Relaxed structures from a DFT study of BHCl2 adsorbed on Mo(321)

They can include metastable forms and reference structures, such as a clean host or a free molecule. Learned potentials proposed many of the starting structures, and made any amorphous part.

A slab (BCl2HMo66), relaxed in rev-vdW-DF2 with the first 30 atoms held:
70
Lattice="9.9571 0 0 -1.9914 11.1768 0 0 0 25" pbc="T T F"
Mo 0 0 6
Mo 7.966 1.863 6
Mo 5.974 3.726 6
Mo 3.983 5.588 6
Mo 1.991 7.451 6
Mo 0 9.314 6
Mo 2.987 0.532 6.841
Mo 0.996 2.395 6.841
Mo 8.961 4.258 6.841
Mo 6.97 6.121 6.841
Mo 4.978 7.983 6.841
Mo 2.987 9.846 6.841
Mo 5.974 1.065 7.683
Mo 3.983 2.927 7.683
Mo 1.991 4.79 7.683
Mo 0 6.653 7.683
Mo 7.966 8.516 7.683
Mo 5.974 10.379 7.683
Mo 8.961 1.597 8.525
Mo 6.97 3.46 8.525
Mo 4.978 5.322 8.525
Mo 2.987 7.185 8.525
Mo 0.996 9.048 8.525
Mo -0.996 10.911 8.525
Mo 3.983 0.266 9.366
Mo 1.991 2.129 9.366
Mo 0 3.992 9.366
Mo 7.966 5.854 9.366
Mo 5.974 7.717 9.366
Mo 3.983 9.58 9.366
Mo 6.989 0.789 10.215
Mo 4.996 2.652 10.219
Mo 3.012 4.522 10.216
Mo 1.022 6.38 10.21
Mo -0.973 8.244 10.213
Mo 6.994 10.104 10.215
Mo 0.036 1.314 11.066
Mo 8.005 3.165 11.081
Mo 6.016 5.029 11.074
Mo 4.03 6.893 11.067
Mo 2.039 8.761 11.07
Mo 0.045 10.624 11.069
Mo 2.999 1.845 11.866
Mo 1.031 3.712 11.909
Mo -0.955 5.562 11.917
Mo 7.012 7.421 11.901
Mo 5.02 9.282 11.905
Mo 3.014 11.161 11.913
Mo 5.975 2.381 12.749
Mo 7.993 0.494 12.762
Mo 3.991 4.237 12.751
Mo 2.021 6.126 12.772
Mo 0.032 7.983 12.753
Mo 8.001 9.835 12.767
Mo 0.968 1.097 13.474
Mo 8.932 2.896 13.512
Mo 6.965 4.843 13.543
Mo 4.964 6.663 13.486
Mo 2.978 8.528 13.492
Mo 1.002 10.421 13.485
Mo 1.966 3.476 14.219
Mo 0.026 5.342 14.215
Mo 7.963 7.191 14.217
Mo 5.972 9.01 14.247
Mo 3.968 1.59 14.252
Mo 4.072 10.868 14.264
B 6.003 1.774 15.361
Cl 7.341 3.22 15.563
H 6.605 0.77 15.852
Cl 4.593 2.264 16.586

A slab (BCl2HMo66), relaxed in rev-vdW-DF2 with the first 30 atoms held:
70
Lattice="9.9571 0 0 -1.9914 11.1768 0 0 0 25" pbc="T T F"
Mo 0 0 6
Mo 7.966 1.863 6
Mo 5.974 3.726 6
Mo 3.983 5.588 6
Mo 1.991 7.451 6
Mo 0 9.314 6
Mo 2.987 0.532 6.841
Mo 0.996 2.395 6.841
Mo 8.961 4.258 6.841
Mo 6.97 6.121 6.841
Mo 4.978 7.983 6.841
Mo 2.987 9.846 6.841
Mo 5.974 1.065 7.683
Mo 3.983 2.927 7.683
Mo 1.991 4.79 7.683
Mo 0 6.653 7.683
Mo 7.966 8.516 7.683
Mo 5.974 10.379 7.683
Mo 8.961 1.597 8.525
Mo 6.97 3.46 8.525
Mo 4.978 5.322 8.525
Mo 2.987 7.185 8.525
Mo 0.996 9.048 8.525
Mo -0.996 10.911 8.525
Mo 3.983 0.266 9.366
Mo 1.991 2.129 9.366
Mo 0 3.992 9.366
Mo 7.966 5.854 9.366
Mo 5.974 7.717 9.366
Mo 3.983 9.58 9.366
Mo 6.992 0.788 10.219
Mo 5.002 2.651 10.213
Mo 3.01 4.517 10.209
Mo 1.021 6.383 10.218
Mo -0.97 8.244 10.219
Mo 6.992 10.106 10.226
Mo 0.045 1.301 11.079
Mo 8.009 3.162 11.074
Mo 6.015 5.026 11.067
Mo 4.028 6.897 11.061
Mo 2.033 8.764 11.077
Mo 0.037 10.613 11.053
Mo 3.014 1.841 11.888
Mo 1.033 3.716 11.899
Mo -0.958 5.563 11.899
Mo 7.01 7.427 11.9
Mo 5.02 9.306 11.92
Mo 3.016 11.172 11.908
Mo 7.995 0.508 12.799
Mo 6.005 2.354 12.768
Mo 4.01 4.243 12.757
Mo 2.023 6.101 12.768
Mo 0.034 7.968 12.768
Mo 8.002 9.825 12.771
Mo 0.98 1.106 13.455
Mo 8.926 2.956 13.486
Mo 6.931 4.8 13.482
Mo 4.958 6.658 13.479
Mo 2.996 8.505 13.463
Mo 1.005 10.375 13.532
Mo 3.965 1.628 14.25
Mo 1.969 3.482 14.223
Mo -0.037 5.295 14.219
Mo 7.955 7.145 14.22
Mo 5.994 9.002 14.223
Mo 3.976 10.851 14.308
H 0.895 10.157 15.585
B 1.857 10.962 15.68
Cl 3.281 1.36 16.661
Cl 3.288 10.201 16.669

A slab (BCl2HMo66), relaxed in rev-vdW-DF2 with the first 30 atoms held:
70
Lattice="9.9571 0 0 -1.9914 11.1768 0 0 0 25" pbc="T T F"
Mo 0 0 6
Mo 7.966 1.863 6
Mo 5.974 3.726 6
Mo 3.983 5.588 6
Mo 1.991 7.451 6
Mo 0 9.314 6
Mo 2.987 0.532 6.841
Mo 0.996 2.395 6.841
Mo 8.961 4.258 6.841
Mo 6.97 6.121 6.841
Mo 4.978 7.983 6.841
Mo 2.987 9.846 6.841
Mo 5.974 1.065 7.683
Mo 3.983 2.927 7.683
Mo 1.991 4.79 7.683
Mo 0 6.653 7.683
Mo 7.966 8.516 7.683
Mo 5.974 10.379 7.683
Mo 8.961 1.597 8.525
Mo 6.97 3.46 8.525
Mo 4.978 5.322 8.525
Mo 2.987 7.185 8.525
Mo 0.996 9.048 8.525
Mo -0.996 10.911 8.525
Mo 3.983 0.266 9.366
Mo 1.991 2.129 9.366
Mo 0 3.992 9.366
Mo 7.966 5.854 9.366
Mo 5.974 7.717 9.366
Mo 3.983 9.58 9.366
Mo 6.989 0.792 10.214
Mo 5.007 2.661 10.215
Mo 3.002 4.525 10.226
Mo 1.009 6.372 10.184
Mo -0.977 8.25 10.217
Mo 6.99 10.105 10.212
Mo 0.042 1.307 11.066
Mo 8.008 3.174 11.07
Mo 6.012 5.045 11.081
Mo 4.024 6.902 11.082
Mo 2.026 8.746 11.059
Mo 0.044 10.623 11.065
Mo 3.029 1.837 11.894
Mo 1.023 3.707 11.918
Mo -0.963 5.589 11.871
Mo 7.019 7.432 11.908
Mo 5.018 9.277 11.913
Mo 3.03 11.163 11.904
Mo 4.017 4.203 12.748
Mo 0.018 7.962 12.748
Mo 7.997 0.516 12.756
Mo 6.002 2.39 12.774
Mo 1.993 6.091 12.78
Mo 7.979 9.826 12.772
Mo 0.974 1.089 13.482
Mo 8.94 2.96 13.459
Mo 7.015 4.8 13.471
Mo 0.951 10.427 13.489
Mo 4.959 6.658 13.572
Mo 2.951 8.618 13.55
Mo 3.96 1.565 14.236
Mo 8.01 7.146 14.223
Mo 5.965 9.046 14.217
Mo 3.977 10.926 14.229
Mo 1.987 3.362 14.272
Mo 0.025 5.381 14.323
B 2.854 6.705 14.731
H 2.532 7.835 15.266
Cl 4.048 5.91 15.911
Cl 0.898 4.24 16.326

A slab (BCl2HMo66), relaxed in rev-vdW-DF2 with the first 30 atoms held:
70
Lattice="9.9571 0 0 -1.9914 11.1768 0 0 0 25" pbc="T T F"
Mo 0 0 6
Mo 7.966 1.863 6
Mo 5.974 3.726 6
Mo 3.983 5.588 6
Mo 1.991 7.451 6
Mo 0 9.314 6
Mo 2.987 0.532 6.841
Mo 0.996 2.395 6.841
Mo 8.961 4.258 6.841
Mo 6.97 6.121 6.841
Mo 4.978 7.983 6.841
Mo 2.987 9.846 6.841
Mo 5.974 1.065 7.683
Mo 3.983 2.927 7.683
Mo 1.991 4.79 7.683
Mo 0 6.653 7.683
Mo 7.966 8.516 7.683
Mo 5.974 10.379 7.683
Mo 8.961 1.597 8.525
Mo 6.97 3.46 8.525
Mo 4.978 5.322 8.525
Mo 2.987 7.185 8.525
Mo 0.996 9.048 8.525
Mo -0.996 10.911 8.525
Mo 3.983 0.266 9.366
Mo 1.991 2.129 9.366
Mo 0 3.992 9.366
Mo 7.966 5.854 9.366
Mo 5.974 7.717 9.366
Mo 3.983 9.58 9.366
Mo 6.996 0.792 10.219
Mo 5 2.655 10.226
Mo 3.009 4.513 10.219
Mo 1.019 6.377 10.213
Mo -0.973 8.243 10.209
Mo 6.995 10.108 10.217
Mo 0.042 1.313 11.077
Mo 8.003 3.162 11.053
Mo 6.019 5.026 11.079
Mo 4.026 6.888 11.074
Mo 2.032 8.751 11.067
Mo 0.045 10.623 11.061
Mo 3.029 1.854 11.92
Mo 1.025 3.72 11.908
Mo -0.969 5.567 11.888
Mo 7.007 7.442 11.899
Mo 5.016 9.289 11.899
Mo 3.027 11.153 11.901
Mo 8 0.517 12.768
Mo 6.01 2.373 12.771
Mo 4.011 4.234 12.8
Mo 2.022 6.08 12.768
Mo 0.027 7.969 12.757
Mo 7.998 9.826 12.768
Mo 1.005 1.054 13.464
Mo 8.97 2.924 13.533
Mo 6.955 4.832 13.455
Mo 4.943 6.682 13.486
Mo 2.949 8.525 13.482
Mo 0.976 10.383 13.479
Mo 4.003 1.551 14.223
Mo -0.017 5.355 14.249
Mo 7.943 7.209 14.223
Mo 5.937 9.021 14.219
Mo 3.972 10.871 14.22
Mo 1.984 3.399 14.308
H 8.86 2.706 15.586
B -0.136 3.513 15.682
Cl 1.294 2.753 16.672
Cl -0.707 5.09 16.659

A slab (BCl2HMo66), relaxed in rev-vdW-DF2 with the first 30 atoms held:
70
Lattice="9.9571 0 0 -1.9914 11.1768 0 0 0 25" pbc="T T F"
Mo 0 0 6
Mo 7.966 1.863 6
Mo 5.974 3.726 6
Mo 3.983 5.588 6
Mo 1.991 7.451 6
Mo 0 9.314 6
Mo 2.987 0.532 6.841
Mo 0.996 2.395 6.841
Mo 8.961 4.258 6.841
Mo 6.97 6.121 6.841
Mo 4.978 7.983 6.841
Mo 2.987 9.846 6.841
Mo 5.974 1.065 7.683
Mo 3.983 2.927 7.683
Mo 1.991 4.79 7.683
Mo 0 6.653 7.683
Mo 7.966 8.516 7.683
Mo 5.974 10.379 7.683
Mo 8.961 1.597 8.525
Mo 6.97 3.46 8.525
Mo 4.978 5.322 8.525
Mo 2.987 7.185 8.525
Mo 0.996 9.048 8.525
Mo -0.996 10.911 8.525
Mo 3.983 0.266 9.366
Mo 1.991 2.129 9.366
Mo 0 3.992 9.366
Mo 7.966 5.854 9.366
Mo 5.974 7.717 9.366
Mo 3.983 9.58 9.366
Mo 6.981 0.796 10.221
Mo 4.995 2.654 10.221
Mo 3.011 4.526 10.22
Mo 1.018 6.38 10.205
Mo -0.988 8.241 10.178
Mo 6.984 10.112 10.223
Mo 0.035 1.313 11.065
Mo 8.01 3.169 11.077
Mo 6.019 5.033 11.073
Mo 4.024 6.901 11.077
Mo 2.036 8.767 11.074
Mo 0.032 10.629 11.053
Mo 3 1.854 11.87
Mo 1.035 3.711 11.902
Mo -0.961 5.559 11.904
Mo 6.99 7.447 11.872
Mo 5.033 9.301 11.885
Mo 3.016 11.158 11.937
Mo -0.022 7.982 12.655
Mo 7.972 9.851 12.744
Mo 7.967 0.514 12.792
Mo 5.979 2.37 12.766
Mo 4.014 4.221 12.777
Mo 2.013 6.093 12.789
Mo 0.983 1.106 13.477
Mo 8.942 2.969 13.489
Mo 6.985 4.837 13.484
Mo 4.986 6.666 13.487
Mo 2.96 8.508 13.529
Mo 0.932 10.445 13.553
Mo 2.015 3.413 14.238
Mo 0.043 5.322 14.245
Mo 5.963 9.018 14.215
Mo 3.973 1.62 14.338
Mo 8 7.21 14.259
Mo 4 10.841 14.28
B 0.961 8.428 14.658
H 0.655 9.559 15.232
Cl 0.069 7.213 16.021
Cl 5.156 0.806 16.313
